Relaxed structures from a DFT study of an adlayer of atomic P on Al-terminated RuAl(100)

They can include metastable forms and reference structures, such as a clean host or a free molecule. Learned potentials proposed many of the starting structures, and made any amorphous part.

A slab (Al48P16Ru36), relaxed in rev-vdW-DF2 with the first 48 atoms held:
100
Lattice="10.7907 0 0 -4.1503 9.9606 0 0 0 25" pbc="T T F"
Al 0 0 6
Al 4.15 0.83 6
Al 8.3 1.66 6
Al 1.66 2.49 6
Al 5.81 3.32 6
Al -0.83 4.15 6
Al 3.32 4.98 6
Al 7.471 5.81 6
Al 0.83 6.64 6
Al 4.98 7.471 6
Al -1.66 8.3 6
Al 2.49 9.131 6
Ru 2.075 0.415 7.496
Ru 6.225 1.245 7.496
Ru -0.415 2.075 7.496
Ru 3.735 2.905 7.496
Ru 7.886 3.735 7.496
Ru 1.245 4.565 7.496
Ru 5.395 5.395 7.496
Ru -1.245 6.225 7.496
Ru 2.905 7.056 7.496
Ru 7.055 7.886 7.496
Ru 0.415 8.716 7.496
Ru 4.565 9.546 7.496
Al 0 0 8.993
Al 4.15 0.83 8.993
Al 8.3 1.66 8.993
Al 1.66 2.49 8.993
Al 5.81 3.32 8.993
Al -0.83 4.15 8.993
Al 3.32 4.98 8.993
Al 7.471 5.81 8.993
Al 0.83 6.64 8.993
Al 4.98 7.471 8.993
Al -1.66 8.3 8.993
Al 2.49 9.131 8.993
Ru 2.075 0.415 10.489
Ru 6.225 1.245 10.489
Ru -0.415 2.075 10.489
Ru 3.735 2.905 10.489
Ru 7.886 3.735 10.489
Ru 1.245 4.565 10.489
Ru 5.395 5.395 10.489
Ru -1.245 6.225 10.489
Ru 2.905 7.056 10.489
Ru 7.055 7.886 10.489
Ru 0.415 8.716 10.489
Ru 4.565 9.546 10.489
Al 4.989 7.454 11.944
Al -1.681 8.232 11.924
Al 6.582 9.93 11.918
Al 4.195 0.902 11.956
Al 8.269 1.64 11.964
Al 1.704 2.559 11.96
Al 5.807 3.294 11.994
Al -0.816 4.199 11.964
Al 3.308 4.965 11.995
Al 7.464 5.813 11.965
Al 0.831 6.605 11.956
Al 2.517 9.165 11.953
Ru 2.069 0.408 13.281
Ru 0.389 8.747 13.341
Ru -0.39 2.09 13.355
Ru 7.921 3.739 13.505
Ru 2.914 7.093 13.485
Ru 7.053 7.905 13.505
Ru 6.206 1.266 13.632
Ru 1.275 4.564 13.628
Ru 5.365 5.293 13.569
Ru -1.243 6.215 13.588
Ru 4.545 9.506 13.586
Ru 3.715 2.877 13.866
Al 0.099 0.129 14.714
Al 5.04 7.341 14.729
Al 8.508 1.649 14.782
Al -0.767 4.044 14.848
Al 7.42 5.841 14.785
Al 0.826 6.853 14.758
Al -1.662 8.465 14.774
Al 2.292 9.129 14.831
Al 3.965 0.63 14.874
Al 1.537 2.264 14.876
Al 6.042 3.284 14.928
Al 3.235 5.188 14.916
P 3.881 3.171 16.24
P -1.337 6.665 16.205
P 4.654 9.185 16.166
P 6.353 1.078 16.308
P 8.249 3.797 16.325
P 1.09 4.683 16.268
P 3.086 7.441 16.256
P 6.788 8.344 16.272
P 5.195 4.993 16.354
P 3.201 0.178 17.207
P 1.34 1.471 17.219
P 8.258 1.769 17.189
P 7.696 5.76 17.2
P 0.628 6.631 17.179
P 4.756 1.686 17.699
P 2.213 3.463 17.715

A slab (Al48P16Ru36), relaxed in rev-vdW-DF2 with the first 48 atoms held:
100
Lattice="10.7907 0 0 -4.1503 9.9606 0 0 0 25" pbc="T T F"
Al 0 0 6
Al 4.15 0.83 6
Al 8.3 1.66 6
Al 1.66 2.49 6
Al 5.81 3.32 6
Al -0.83 4.15 6
Al 3.32 4.98 6
Al 7.471 5.81 6
Al 0.83 6.64 6
Al 4.98 7.471 6
Al -1.66 8.3 6
Al 2.49 9.131 6
Ru 2.075 0.415 7.496
Ru 6.225 1.245 7.496
Ru -0.415 2.075 7.496
Ru 3.735 2.905 7.496
Ru 7.886 3.735 7.496
Ru 1.245 4.565 7.496
Ru 5.395 5.395 7.496
Ru -1.245 6.225 7.496
Ru 2.905 7.056 7.496
Ru 7.055 7.886 7.496
Ru 0.415 8.716 7.496
Ru 4.565 9.546 7.496
Al 0 0 8.993
Al 4.15 0.83 8.993
Al 8.3 1.66 8.993
Al 1.66 2.49 8.993
Al 5.81 3.32 8.993
Al -0.83 4.15 8.993
Al 3.32 4.98 8.993
Al 7.471 5.81 8.993
Al 0.83 6.64 8.993
Al 4.98 7.471 8.993
Al -1.66 8.3 8.993
Al 2.49 9.131 8.993
Ru 2.075 0.415 10.489
Ru 6.225 1.245 10.489
Ru -0.415 2.075 10.489
Ru 3.735 2.905 10.489
Ru 7.886 3.735 10.489
Ru 1.245 4.565 10.489
Ru 5.395 5.395 10.489
Ru -1.245 6.225 10.489
Ru 2.905 7.056 10.489
Ru 7.055 7.886 10.489
Ru 0.415 8.716 10.489
Ru 4.565 9.546 10.489
Al 1.667 2.493 11.899
Al 3.334 4.985 11.909
Al 5.012 7.478 11.94
Al 6.649 9.918 11.939
Al 4.192 0.798 12.01
Al 8.246 1.668 11.998
Al 5.838 3.291 12.001
Al -0.883 4.173 11.962
Al 7.504 5.82 12.017
Al 0.772 6.69 11.997
Al -1.653 8.281 12.009
Al 2.453 9.183 12.008
Ru 2.042 0.464 13.422
Ru -0.39 2.044 13.372
Ru 3.693 2.922 13.415
Ru 1.255 4.571 13.363
Ru 5.377 5.427 13.428
Ru 2.916 7.075 13.384
Ru 4.6 9.517 13.452
Ru 7.879 3.688 13.654
Ru -1.256 6.206 13.668
Ru 6.989 7.943 13.683
Ru 6.207 1.243 13.799
Ru 0.443 8.716 13.759
Al -0.665 3.97 14.747
Al 3.316 4.938 14.756
Al -1.724 8.455 14.791
Al 0.061 0.184 14.932
Al 3.9 0.98 14.886
Al 8.479 1.571 14.863
Al 1.645 2.57 14.861
Al 5.591 3.466 14.871
Al 7.335 5.819 14.863
Al 1.137 6.513 14.909
Al 4.845 7.349 14.939
Al 2.68 9.019 14.947
P -0.798 6.113 16.084
P 7.846 3.957 16.181
P 6.08 1.303 16.263
P 7.092 7.856 16.325
P 0.321 8.715 16.316
P 2.946 5.651 16.95
P 8.889 0.542 17.044
P 4.189 0.747 17.24
P 0.956 3.091 17.204
P 6.119 3.261 17.266
P -1.541 7.808 17.272
P -3.992 9.883 17.342
P -0.981 4.285 17.36
P 4.43 7.176 17.4
P 3.124 9.036 17.411
P 1.698 4.744 18.41

A slab (Al48P16Ru36), relaxed in rev-vdW-DF2 with the first 48 atoms held:
100
Lattice="10.7907 0 0 -4.1503 9.9606 0 0 0 25" pbc="T T F"
Al 0 0 6
Al 4.15 0.83 6
Al 8.3 1.66 6
Al 1.66 2.49 6
Al 5.81 3.32 6
Al -0.83 4.15 6
Al 3.32 4.98 6
Al 7.471 5.81 6
Al 0.83 6.64 6
Al 4.98 7.471 6
Al -1.66 8.3 6
Al 2.49 9.131 6
Ru 2.075 0.415 7.496
Ru 6.225 1.245 7.496
Ru -0.415 2.075 7.496
Ru 3.735 2.905 7.496
Ru 7.886 3.735 7.496
Ru 1.245 4.565 7.496
Ru 5.395 5.395 7.496
Ru -1.245 6.225 7.496
Ru 2.905 7.056 7.496
Ru 7.055 7.886 7.496
Ru 0.415 8.716 7.496
Ru 4.565 9.546 7.496
Al 0 0 8.993
Al 4.15 0.83 8.993
Al 8.3 1.66 8.993
Al 1.66 2.49 8.993
Al 5.81 3.32 8.993
Al -0.83 4.15 8.993
Al 3.32 4.98 8.993
Al 7.471 5.81 8.993
Al 0.83 6.64 8.993
Al 4.98 7.471 8.993
Al -1.66 8.3 8.993
Al 2.49 9.131 8.993
Ru 2.075 0.415 10.489
Ru 6.225 1.245 10.489
Ru -0.415 2.075 10.489
Ru 3.735 2.905 10.489
Ru 7.886 3.735 10.489
Ru 1.245 4.565 10.489
Ru 5.395 5.395 10.489
Ru -1.245 6.225 10.489
Ru 2.905 7.056 10.489
Ru 7.055 7.886 10.489
Ru 0.415 8.716 10.489
Ru 4.565 9.546 10.489
Al 5.823 3.287 11.94
Al 3.298 4.937 11.94
Al 7.492 5.822 11.936
Al 0.836 6.619 11.912
Al -1.708 8.322 11.937
Al 10.769 0.003 12.02
Al 4.13 0.867 11.961
Al 8.307 1.624 11.987
Al 1.646 2.486 11.976
Al -0.804 4.125 11.965
Al 5.013 7.522 11.959
Al 2.527 9.167 11.953
Ru 5.419 5.388 13.338
Ru -1.234 6.261 13.416
Ru 2.913 7.051 13.364
Ru 0.401 8.724 13.356
Ru 6.204 1.243 13.535
Ru 7.938 3.711 13.512
Ru 2.057 0.388 13.561
Ru -0.454 2.067 13.645
Ru 3.752 2.904 13.572
Ru 1.258 4.613 13.587
Ru 7.059 7.895 13.628
Ru 4.56 9.508 13.756
Al 1.675 2.47 14.742
Al 7.459 5.729 14.744
Al 4.152 0.719 14.837
Al 8.155 1.644 14.848
Al 5.848 3.493 14.768
Al -0.851 4.382 14.836
Al 3.398 5.124 14.778
Al 0.881 6.811 14.765
Al 4.884 7.251 14.798
Al -1.5 8.248 14.813
Al 2.348 8.966 14.802
Al -4.062 9.929 14.975
P -0.601 2.287 16.147
P 5.969 1.23 16.201
P 1.127 4.664 16.166
P 2.339 0.364 16.322
P 3.73 3.352 16.26
P 8.208 3.527 16.315
P 7.073 7.43 16.27
P 4.497 9.325 16.329
P -0.873 6.287 16.834
P 1.703 2.757 17.158
P 5.726 3.189 17.188
P 1.26 6.625 17.178
P 5.091 7.323 17.199
P 2.475 9.403 17.23
P 10.23 0.454 17.347
P -1.942 8.302 17.317

A slab (Al48P18Ru36), relaxed in rev-vdW-DF2 with the first 48 atoms held:
102
Lattice="10.7907 0 0 -4.1503 9.9606 0 0 0 25" pbc="T T F"
Al 0 0 6
Al 4.15 0.83 6
Al 8.3 1.66 6
Al 1.66 2.49 6
Al 5.81 3.32 6
Al -0.83 4.15 6
Al 3.32 4.98 6
Al 7.471 5.81 6
Al 0.83 6.64 6
Al 4.98 7.471 6
Al -1.66 8.3 6
Al 2.49 9.131 6
Ru 2.075 0.415 7.496
Ru 6.225 1.245 7.496
Ru -0.415 2.075 7.496
Ru 3.735 2.905 7.496
Ru 7.886 3.735 7.496
Ru 1.245 4.565 7.496
Ru 5.395 5.395 7.496
Ru -1.245 6.225 7.496
Ru 2.905 7.056 7.496
Ru 7.055 7.886 7.496
Ru 0.415 8.716 7.496
Ru 4.565 9.546 7.496
Al 0 0 8.993
Al 4.15 0.83 8.993
Al 8.3 1.66 8.993
Al 1.66 2.49 8.993
Al 5.81 3.32 8.993
Al -0.83 4.15 8.993
Al 3.32 4.98 8.993
Al 7.471 5.81 8.993
Al 0.83 6.64 8.993
Al 4.98 7.471 8.993
Al -1.66 8.3 8.993
Al 2.49 9.131 8.993
Ru 2.075 0.415 10.489
Ru 6.225 1.245 10.489
Ru -0.415 2.075 10.489
Ru 3.735 2.905 10.489
Ru 7.886 3.735 10.489
Ru 1.245 4.565 10.489
Ru 5.395 5.395 10.489
Ru -1.245 6.225 10.489
Ru 2.905 7.056 10.489
Ru 7.055 7.886 10.489
Ru 0.415 8.716 10.489
Ru 4.565 9.546 10.489
Al 3.284 4.944 11.936
Al 5.013 7.538 11.948
Al 4.185 0.857 11.958
Al 8.264 1.642 11.977
Al 1.702 2.533 11.951
Al 5.803 3.279 11.957
Al -0.825 4.202 11.998
Al 7.533 5.838 12.001
Al 0.769 6.584 11.986
Al -1.692 8.245 11.988
Al 2.499 9.188 11.951
Al 6.631 9.895 11.951
Ru -0.378 2.062 13.325
Ru 5.401 5.435 13.314
Ru 2.883 7.069 13.34
Ru 2.085 0.413 13.386
Ru 0.403 8.695 13.385
Ru 7.885 3.722 13.547
Ru 3.691 2.902 13.565
Ru 4.572 9.54 13.587
Ru 6.235 1.259 13.705
Ru 7.056 7.889 13.729
Ru 1.28 4.561 13.758
Ru -1.287 6.146 13.878
Al 5.743 3.525 14.715
Al 3.469 5.186 14.746
Al 0.136 0.155 14.793
Al 4.048 0.669 14.818
Al 4.848 7.389 14.804
Al 2.37 8.973 14.799
Al 8.512 1.701 14.858
Al 1.641 2.314 14.894
Al -0.797 3.899 14.87
Al 0.927 6.809 14.86
Al -1.538 8.448 14.855
Al 7.205 5.731 14.958
P 3.958 3.001 16.075
P 4.568 9.619 16.093
P 6.226 1.183 16.23
P 7.44 3.311 16.344
P 1.484 4.627 16.307
P -1.248 6.177 16.327
P 7.111 8.003 16.371
P -0.782 2.68 16.996
P 4.384 6.74 17.09
P 4.271 1.183 17.221
P -1.685 8.151 17.241
P 2.731 9.3 17.216
P 6.397 9.911 17.218
P 1.382 2.65 17.313
P 0.738 6.409 17.278
P 3.466 4.732 17.369
P 6.485 6.168 17.379
P 8.798 4.411 17.734

A slab (Al48P18Ru36), relaxed in rev-vdW-DF2 with the first 48 atoms held:
102
Lattice="10.7907 0 0 -4.1503 9.9606 0 0 0 25" pbc="T T F"
Al 0 0 6
Al 4.15 0.83 6
Al 8.3 1.66 6
Al 1.66 2.49 6
Al 5.81 3.32 6
Al -0.83 4.15 6
Al 3.32 4.98 6
Al 7.471 5.81 6
Al 0.83 6.64 6
Al 4.98 7.471 6
Al -1.66 8.3 6
Al 2.49 9.131 6
Ru 2.075 0.415 7.496
Ru 6.225 1.245 7.496
Ru -0.415 2.075 7.496
Ru 3.735 2.905 7.496
Ru 7.886 3.735 7.496
Ru 1.245 4.565 7.496
Ru 5.395 5.395 7.496
Ru -1.245 6.225 7.496
Ru 2.905 7.056 7.496
Ru 7.055 7.886 7.496
Ru 0.415 8.716 7.496
Ru 4.565 9.546 7.496
Al 0 0 8.993
Al 4.15 0.83 8.993
Al 8.3 1.66 8.993
Al 1.66 2.49 8.993
Al 5.81 3.32 8.993
Al -0.83 4.15 8.993
Al 3.32 4.98 8.993
Al 7.471 5.81 8.993
Al 0.83 6.64 8.993
Al 4.98 7.471 8.993
Al -1.66 8.3 8.993
Al 2.49 9.131 8.993
Ru 2.075 0.415 10.489
Ru 6.225 1.245 10.489
Ru -0.415 2.075 10.489
Ru 3.735 2.905 10.489
Ru 7.886 3.735 10.489
Ru 1.245 4.565 10.489
Ru 5.395 5.395 10.489
Ru -1.245 6.225 10.489
Ru 2.905 7.056 10.489
Ru 7.055 7.886 10.489
Ru 0.415 8.716 10.489
Ru 4.565 9.546 10.489
Al 1.677 2.507 11.882
Al 3.323 4.995 11.904
Al 4.207 0.792 11.975
Al 8.239 1.64 12.013
Al 5.857 3.296 11.983
Al -0.87 4.197 11.96
Al 7.495 5.834 12.014
Al 0.772 6.665 11.99
Al 4.994 7.514 11.983
Al -1.664 8.268 11.988
Al 2.493 9.168 12.005
Al 6.621 9.887 11.954
Ru -0.385 2.062 13.312
Ru 2.06 0.47 13.372
Ru 3.722 2.915 13.354
Ru 1.26 4.541 13.4
Ru 5.373 5.423 13.407
Ru 2.889 7.043 13.422
Ru 7.881 3.759 13.632
Ru 0.42 8.712 13.648
Ru 4.612 9.518 13.643
Ru -1.292 6.18 13.716
Ru 6.22 1.242 13.757
Ru 6.997 7.898 13.782
Al -1.671 8.454 14.732
Al 0.183 0.255 14.832
Al 3.937 0.959 14.817
Al 8.469 1.718 14.838
Al 5.566 3.455 14.826
Al -0.614 3.937 14.802
Al 3.301 4.937 14.762
Al 1.762 2.576 14.86
Al 1.018 6.495 14.869
Al 2.526 8.952 14.87
Al 7.25 5.732 14.973
Al 4.793 7.292 14.976
P -0.938 6.129 16.145
P 7.839 3.594 16.172
P 4.664 9.785 16.152
P 6.068 1.249 16.294
P 7.174 8.012 16.26
P 0.29 8.707 16.311
P -0.465 2.641 17.053
P 3.64 5.038 17.109
P 4.082 0.771 17.161
P 5.972 3.247 17.243
P 6.542 9.913 17.24
P 1.685 2.764 17.331
P -1.552 7.907 17.291
P 2.84 9.452 17.294
P 6.667 6.209 17.407
P 4.559 6.972 17.43
P -1.52 4.513 17.586
P 1.915 4.711 18.239

A slab (Al48P18Ru36), relaxed in rev-vdW-DF2 with the first 48 atoms held:
102
Lattice="10.7907 0 0 -4.1503 9.9606 0 0 0 25" pbc="T T F"
Al 0 0 6
Al 4.15 0.83 6
Al 8.3 1.66 6
Al 1.66 2.49 6
Al 5.81 3.32 6
Al -0.83 4.15 6
Al 3.32 4.98 6
Al 7.471 5.81 6
Al 0.83 6.64 6
Al 4.98 7.471 6
Al -1.66 8.3 6
Al 2.49 9.131 6
Ru 2.075 0.415 7.496
Ru 6.225 1.245 7.496
Ru -0.415 2.075 7.496
Ru 3.735 2.905 7.496
Ru 7.886 3.735 7.496
Ru 1.245 4.565 7.496
Ru 5.395 5.395 7.496
Ru -1.245 6.225 7.496
Ru 2.905 7.056 7.496
Ru 7.055 7.886 7.496
Ru 0.415 8.716 7.496
Ru 4.565 9.546 7.496
Al 0 0 8.993
Al 4.15 0.83 8.993
Al 8.3 1.66 8.993
Al 1.66 2.49 8.993
Al 5.81 3.32 8.993
Al -0.83 4.15 8.993
Al 3.32 4.98 8.993
Al 7.471 5.81 8.993
Al 0.83 6.64 8.993
Al 4.98 7.471 8.993
Al -1.66 8.3 8.993
Al 2.49 9.131 8.993
Ru 2.075 0.415 10.489
Ru 6.225 1.245 10.489
Ru -0.415 2.075 10.489
Ru 3.735 2.905 10.489
Ru 7.886 3.735 10.489
Ru 1.245 4.565 10.489
Ru 5.395 5.395 10.489
Ru -1.245 6.225 10.489
Ru 2.905 7.056 10.489
Ru 7.055 7.886 10.489
Ru 0.415 8.716 10.489
Ru 4.565 9.546 10.489
Al 5.782 3.265 11.949
Al 3.291 4.934 11.948
Al 2.5 9.177 11.936
Al 4.16 0.868 11.959
Al 8.287 1.619 11.954
Al 1.698 2.52 11.98
Al -0.788 4.197 11.968
Al 7.518 5.87 11.972
Al 0.771 6.593 11.967
Al 5.018 7.518 11.958
Al -1.706 8.264 11.987
Al 6.635 9.92 11.976
Ru 5.419 5.395 13.34
Ru 2.877 7.057 13.331
Ru -0.393 2.089 13.413
Ru 7.902 3.735 13.368
Ru 0.382 8.722 13.376
Ru 2.082 0.422 13.509
Ru 6.244 1.232 13.608
Ru 4.547 9.531 13.613
Ru 3.738 2.901 13.652
Ru -1.267 6.177 13.709
Ru 1.249 4.583 13.768
Ru 7.057 7.876 13.776
Al 3.458 5.161 14.734
Al 0.029 0.129 14.791
Al 4.18 0.697 14.824
Al 8.358 1.799 14.818
Al 5.975 3.428 14.762
Al 0.893 6.839 14.836
Al 4.832 7.354 14.799
Al 2.344 8.97 14.778
Al 1.63 2.421 14.864
Al -0.946 4 14.862
Al 7.314 5.647 14.914
Al -1.509 8.351 14.852
P 4.182 3.079 16.138
P 4.416 9.696 16.064
P 1.424 4.74 16.237
P 6.399 1.175 16.316
P -1.296 6.016 16.32
P 7.047 7.912 16.299
P 2.162 0.494 16.711
P -0.797 2.38 16.902
P 4.468 6.706 17.115
P 8.7 4.098 17.24
P 0.649 6.517 17.231
P 2.629 9.086 17.151
P 6.264 9.836 17.228
P 4.226 1.21 17.32
P 1.318 2.739 17.316
P -1.758 8.259 17.264
P 3.412 4.759 17.354
P 6.567 6.024 17.356

A slab (Al48P22Ru36), relaxed in rev-vdW-DF2 with the first 48 atoms held:
106
Lattice="10.7907 0 0 -4.1503 9.9606 0 0 0 25" pbc="T T F"
Al 0 0 6
Al 4.15 0.83 6
Al 8.3 1.66 6
Al 1.66 2.49 6
Al 5.81 3.32 6
Al -0.83 4.15 6
Al 3.32 4.98 6
Al 7.471 5.81 6
Al 0.83 6.64 6
Al 4.98 7.471 6
Al -1.66 8.3 6
Al 2.49 9.131 6
Ru 2.075 0.415 7.496
Ru 6.225 1.245 7.496
Ru -0.415 2.075 7.496
Ru 3.735 2.905 7.496
Ru 7.886 3.735 7.496
Ru 1.245 4.565 7.496
Ru 5.395 5.395 7.496
Ru -1.245 6.225 7.496
Ru 2.905 7.056 7.496
Ru 7.055 7.886 7.496
Ru 0.415 8.716 7.496
Ru 4.565 9.546 7.496
Al 0 0 8.993
Al 4.15 0.83 8.993
Al 8.3 1.66 8.993
Al 1.66 2.49 8.993
Al 5.81 3.32 8.993
Al -0.83 4.15 8.993
Al 3.32 4.98 8.993
Al 7.471 5.81 8.993
Al 0.83 6.64 8.993
Al 4.98 7.471 8.993
Al -1.66 8.3 8.993
Al 2.49 9.131 8.993
Ru 2.075 0.415 10.489
Ru 6.225 1.245 10.489
Ru -0.415 2.075 10.489
Ru 3.735 2.905 10.489
Ru 7.886 3.735 10.489
Ru 1.245 4.565 10.489
Ru 5.395 5.395 10.489
Ru -1.245 6.225 10.489
Ru 2.905 7.056 10.489
Ru 7.055 7.886 10.489
Ru 0.415 8.716 10.489
Ru 4.565 9.546 10.489
Al 1.661 2.503 11.912
Al 3.325 4.968 11.924
Al 4.986 7.499 11.948
Al 6.627 9.935 11.947
Al 4.219 0.807 11.989
Al 8.273 1.642 12.01
Al 5.845 3.301 11.984
Al -0.866 4.18 11.991
Al 7.515 5.804 11.996
Al 0.773 6.667 12.002
Al -1.645 8.252 12.013
Al 2.478 9.169 11.99
Ru 2.092 0.444 13.367
Ru -0.384 2.054 13.447
Ru 3.747 2.924 13.399
Ru 1.219 4.533 13.414
Ru 5.404 5.416 13.443
Ru 2.937 7.017 13.381
Ru 7.889 3.757 13.533
Ru 7.016 7.845 13.475
Ru 4.615 9.537 13.591
Ru 0.385 8.741 13.721
Ru 6.216 1.297 13.797
Ru -1.281 6.245 13.97
Al 2.562 8.977 14.742
Al 0.133 0.006 14.785
Al 1.719 2.485 14.781
Al 3.283 4.913 14.843
Al 1.074 6.538 14.803
Al 3.945 1.02 14.938
Al 8.438 1.714 14.85
Al 5.672 3.516 14.929
Al -0.741 4.006 14.881
Al -1.843 8.483 14.872
Al 7.285 5.795 15.022
Al 4.851 7.198 15.015
P 4.693 9.247 16.126
P 6.276 1.255 16.231
P 0.482 8.713 16.21
P -0.972 6.184 16.37
P -0.215 1.867 16.76
P 1.977 4.422 16.903
P 7.757 4.01 17.018
P -1.706 9.306 17.123
P 1.896 2.225 17.2
P 0.991 6.728 17.179
P 6.884 7.06 17.229
P 2.519 9.247 17.172
P 8.115 1.835 17.305
P 6.598 9.576 17.252
P 4.872 3.644 17.432
P -0.862 4.25 17.389
P 4.388 1.465 17.458
P 4.059 6.605 17.789
P -1.892 7.289 18.049
P 3.319 4.726 18.626
P 6.508 4.127 18.884
P 5.9 6.348 19.028

A slab (Al48P22Ru36), relaxed in rev-vdW-DF2 with the first 48 atoms held:
106
Lattice="10.7907 0 0 -4.1503 9.9606 0 0 0 25" pbc="T T F"
Al 0 0 6
Al 4.15 0.83 6
Al 8.3 1.66 6
Al 1.66 2.49 6
Al 5.81 3.32 6
Al -0.83 4.15 6
Al 3.32 4.98 6
Al 7.471 5.81 6
Al 0.83 6.64 6
Al 4.98 7.471 6
Al -1.66 8.3 6
Al 2.49 9.131 6
Ru 2.075 0.415 7.496
Ru 6.225 1.245 7.496
Ru -0.415 2.075 7.496
Ru 3.735 2.905 7.496
Ru 7.886 3.735 7.496
Ru 1.245 4.565 7.496
Ru 5.395 5.395 7.496
Ru -1.245 6.225 7.496
Ru 2.905 7.056 7.496
Ru 7.055 7.886 7.496
Ru 0.415 8.716 7.496
Ru 4.565 9.546 7.496
Al 0 0 8.993
Al 4.15 0.83 8.993
Al 8.3 1.66 8.993
Al 1.66 2.49 8.993
Al 5.81 3.32 8.993
Al -0.83 4.15 8.993
Al 3.32 4.98 8.993
Al 7.471 5.81 8.993
Al 0.83 6.64 8.993
Al 4.98 7.471 8.993
Al -1.66 8.3 8.993
Al 2.49 9.131 8.993
Ru 2.075 0.415 10.489
Ru 6.225 1.245 10.489
Ru -0.415 2.075 10.489
Ru 3.735 2.905 10.489
Ru 7.886 3.735 10.489
Ru 1.245 4.565 10.489
Ru 5.395 5.395 10.489
Ru -1.245 6.225 10.489
Ru 2.905 7.056 10.489
Ru 7.055 7.886 10.489
Ru 0.415 8.716 10.489
Ru 4.565 9.546 10.489
Al 0.023 0.03 11.939
Al 8.289 1.69 11.936
Al 1.65 2.47 11.943
Al 5.82 3.34 11.943
Al -0.818 4.121 11.936
Al 7.447 5.78 11.939
Al 0.859 6.659 11.943
Al 4.96 7.444 11.934
Al -1.64 8.326 11.935
Al 2.461 9.112 11.943
Al 4.129 0.82 11.965
Al 3.342 4.99 11.965
Ru -1.245 6.223 13.37
Ru 7.055 7.885 13.39
Ru 4.564 9.547 13.369
Ru 6.195 1.241 13.536
Ru 3.735 2.905 13.512
Ru 1.276 4.57 13.536
Ru 2.057 0.36 13.612
Ru -0.445 2.064 13.597
Ru 7.916 3.746 13.596
Ru 5.413 5.45 13.611
Ru 2.915 7.039 13.605
Ru 0.405 8.732 13.606
Al 1.621 2.467 14.702
Al 5.851 3.344 14.701
Al 8.27 1.52 14.751
Al -0.799 4.29 14.751
Al 7.561 5.968 14.833
Al 0.685 6.626 14.758
Al 5.093 7.661 14.846
Al -1.774 8.111 14.845
Al 2.635 9.146 14.758
Al 6.549 9.803 14.83
Al 4.128 0.848 14.881
Al 3.343 4.964 14.881
P 3.737 2.907 16.105
P 2.055 0.316 16.233
P -0.531 1.964 16.204
P 8.002 3.845 16.202
P 5.413 5.498 16.23
P 2.975 7.047 16.16
P 0.346 8.725 16.159
P 6.193 1.204 16.324
P 1.278 4.606 16.325
P 1.896 2.365 17.16
P 5.58 3.45 17.159
P 0.976 6.601 17.228
P 2.347 9.171 17.229
P 8.219 1.746 17.271
P -0.748 4.066 17.273
P 7.527 5.872 17.294
P 6.583 9.898 17.283
P 4.865 7.396 17.399
P -1.543 8.375 17.391
P -1.16 6.199 18.166
P 4.478 9.571 18.166
P 7.052 7.883 18.27

A slab (Al48P22Ru36), relaxed in rev-vdW-DF2 with the first 48 atoms held:
106
Lattice="10.7907 0 0 -4.1503 9.9606 0 0 0 25" pbc="T T F"
Al 0 0 6
Al 4.15 0.83 6
Al 8.3 1.66 6
Al 1.66 2.49 6
Al 5.81 3.32 6
Al -0.83 4.15 6
Al 3.32 4.98 6
Al 7.471 5.81 6
Al 0.83 6.64 6
Al 4.98 7.471 6
Al -1.66 8.3 6
Al 2.49 9.131 6
Ru 2.075 0.415 7.496
Ru 6.225 1.245 7.496
Ru -0.415 2.075 7.496
Ru 3.735 2.905 7.496
Ru 7.886 3.735 7.496
Ru 1.245 4.565 7.496
Ru 5.395 5.395 7.496
Ru -1.245 6.225 7.496
Ru 2.905 7.056 7.496
Ru 7.055 7.886 7.496
Ru 0.415 8.716 7.496
Ru 4.565 9.546 7.496
Al 0 0 8.993
Al 4.15 0.83 8.993
Al 8.3 1.66 8.993
Al 1.66 2.49 8.993
Al 5.81 3.32 8.993
Al -0.83 4.15 8.993
Al 3.32 4.98 8.993
Al 7.471 5.81 8.993
Al 0.83 6.64 8.993
Al 4.98 7.471 8.993
Al -1.66 8.3 8.993
Al 2.49 9.131 8.993
Ru 2.075 0.415 10.489
Ru 6.225 1.245 10.489
Ru -0.415 2.075 10.489
Ru 3.735 2.905 10.489
Ru 7.886 3.735 10.489
Ru 1.245 4.565 10.489
Ru 5.395 5.395 10.489
Ru -1.245 6.225 10.489
Ru 2.905 7.056 10.489
Ru 7.055 7.886 10.489
Ru 0.415 8.716 10.489
Ru 4.565 9.546 10.489
Al 4.182 0.834 11.946
Al 1.611 2.498 11.948
Al 0.844 6.634 11.945
Al -1.659 8.298 11.927
Al 10.738 0.027 11.991
Al 8.299 1.665 12.038
Al 5.851 3.321 11.981
Al -0.839 4.11 11.998
Al 3.349 5.007 11.965
Al 7.44 5.774 11.992
Al 4.977 7.48 11.987
Al 2.519 9.135 11.983
Ru 2.071 0.422 13.371
Ru 3.716 2.929 13.381
Ru -1.246 6.238 13.42
Ru 7.071 7.879 13.433
Ru 0.402 8.708 13.425
Ru 1.26 4.562 13.456
Ru 2.919 7.035 13.475
Ru 7.897 3.741 13.64
Ru 4.558 9.563 13.646
Ru 6.191 1.167 13.663
Ru 5.407 5.424 13.716
Ru -0.391 2.073 13.767
Al 5.64 3.236 14.743
Al 3.97 0.83 14.807
Al 1.827 2.517 14.825
Al 0.778 6.624 14.809
Al -1.621 8.325 14.813
Al 8.241 1.679 14.939
Al -0.683 4.368 14.927
Al 3.16 5.009 14.948
Al 5.034 7.556 14.891
Al 2.337 8.921 14.89
Al -3.904 9.81 14.877
Al 7.639 6.022 14.964
P 7.827 3.871 16.096
P -0.236 2.083 16.22
P 5.345 5.42 16.172
P 4.548 9.676 16.217
P 6.07 1.191 16.365
P -0.571 8.794 16.958
P 3.439 3.869 17.125
P 3.989 0.951 17.23
P 5.93 3.388 17.183
P 10.597 0.082 17.25
P 0.536 6.388 17.318
P 2.731 6.764 17.298
P -1.274 3.787 17.431
P 7.778 6.86 17.437
P 5.566 7.179 17.45
P 2.747 9.115 17.372
P 1.665 2.526 17.557
P 0.95 4.447 18.572
P -1.96 8.42 18.653
P 3.114 5.179 18.902
P 8.398 5.362 18.954
P -0.656 6.683 19.326
